Relaxed point defects in Li3AgO2 (Iba2)

Each is one defect in a periodic cell, named by the atoms that it adds and removes. Nearby atoms may have rearranged, and its site needn't be the most stable one. Unless it was free, the lattice is the bulk crystal's, which may come from another functional.

One Ag vacancy (Ag15Li48O32), relaxed in r2SCAN:
95
Lattice="0 0 -10.5599 0 -9.4099 5.28 -10.182 0 -15.8399" pbc="T T T"
Li -10.18 -0.005 -23.864
Li -9.636 -2.232 -23.413
Li -10.178 -0.043 -21.223
Li -8.199 -2.545 -20.761
Li -9.602 -7.112 -20.74
O -8.4 -6.055 -19.835
O -9.306 -1.286 -19.828
Ag -7.633 -0.019 -19.785
Li -7.74 -4.7 -18.696
Li -8.167 -6.897 -18.178
Li -9.675 -2.232 -18.191
Li -7.089 -2.527 -18.133
O -9.301 -8.138 -17.186
O -8.525 -3.423 -17.225
O -5.98 -1.278 -17.187
Ag -7.633 -9.406 -17.146
O -6.728 -6.013 -17.136
Li -7.672 -4.73 -15.984
Li -5.091 0 -15.944
Li -9.628 -7.212 -15.516
Li -7.082 -6.906 -15.47
Li -8.21 -2.52 -15.521
Li -5.672 -2.183 -15.495
O -4.255 -1.254 -14.553
O -5.964 -8.143 -14.542
O -8.515 -6 -14.535
Ag -5.09 -4.695 -14.5
O -6.771 -3.421 -14.539
O -9.301 -1.287 -14.54
Ag -7.629 0 -14.506
Ag -2.553 0 -14.506
Li -7.656 -4.706 -13.302
Li -5.091 0 -13.315
Li -5.628 -7.212 -12.875
Li -4.532 -2.195 -12.875
Li -8.194 -6.893 -12.845
Li -7.09 -2.519 -12.836
Ag -7.648 -9.403 -11.866
O -9.311 -8.12 -11.905
O -4.202 -8.132 -11.907
O -6.734 -5.997 -11.922
Ag -5.089 -4.701 -11.86
O -8.511 -3.435 -11.865
O -3.454 -3.397 -11.856
O -5.967 -1.278 -11.906
Ag -2.549 -0.004 -11.866
Li -2.51 -4.68 -10.704
Li -5.091 0 -10.668
Li -7.689 -4.79 -10.627
Li -4.51 -7.227 -10.215
Li -7.045 -6.927 -10.207
Li -3.1 -2.504 -10.19
Li -5.636 -2.206 -10.238
O -5.927 -8.156 -9.273
O -3.411 -5.989 -9.259
O -6.736 -3.406 -9.254
O -1.667 -3.41 -9.255
O -4.218 -1.267 -9.262
Ag -5.092 -4.715 -9.22
Li -2.526 -4.704 -8.022
Li -5.091 0 -8.028
Li -5.65 -7.215 -7.595
Li -3.092 -6.891 -7.556
Li -1.988 -2.517 -7.565
Li -4.554 -2.198 -7.595
O -4.215 -8.132 -6.626
O -1.671 -5.975 -6.585
Ag -5.093 -4.708 -6.58
O -3.448 -3.413 -6.642
O -0.871 -1.29 -6.625
Ag -2.534 -0.007 -6.586
Ag 0 -4.705 -6.419
Li -2.493 -4.62 -5.347
Li -4.546 -7.203 -4.958
Li -1.983 -6.865 -4.921
Li -3.137 -2.483 -4.927
Li -0.58 -2.298 -4.9
O -0.876 -8.124 -3.988
O -3.446 -6.004 -3.974
O -1.782 -3.355 -3.995
Ag -2.549 -9.391 -3.946
Li -2.442 -4.71 -2.856
Li -0.507 -7.178 -2.351
Li -3.093 -6.883 -2.293
Li -2.015 -2.513 -2.338
Ag 0 -4.705 -1.459
O -1.657 -5.987 -1.385
O -0.881 -1.272 -1.346
Li -1.972 -6.89 0.319
Li -0.554 -2.198 0.324
O -0.882 -8.122 1.299
Ag 0 -4.705 1.341
Li -0.002 -9.405 2.536
Li -0.546 -7.178 2.987
Li -0.004 -9.367 5.177
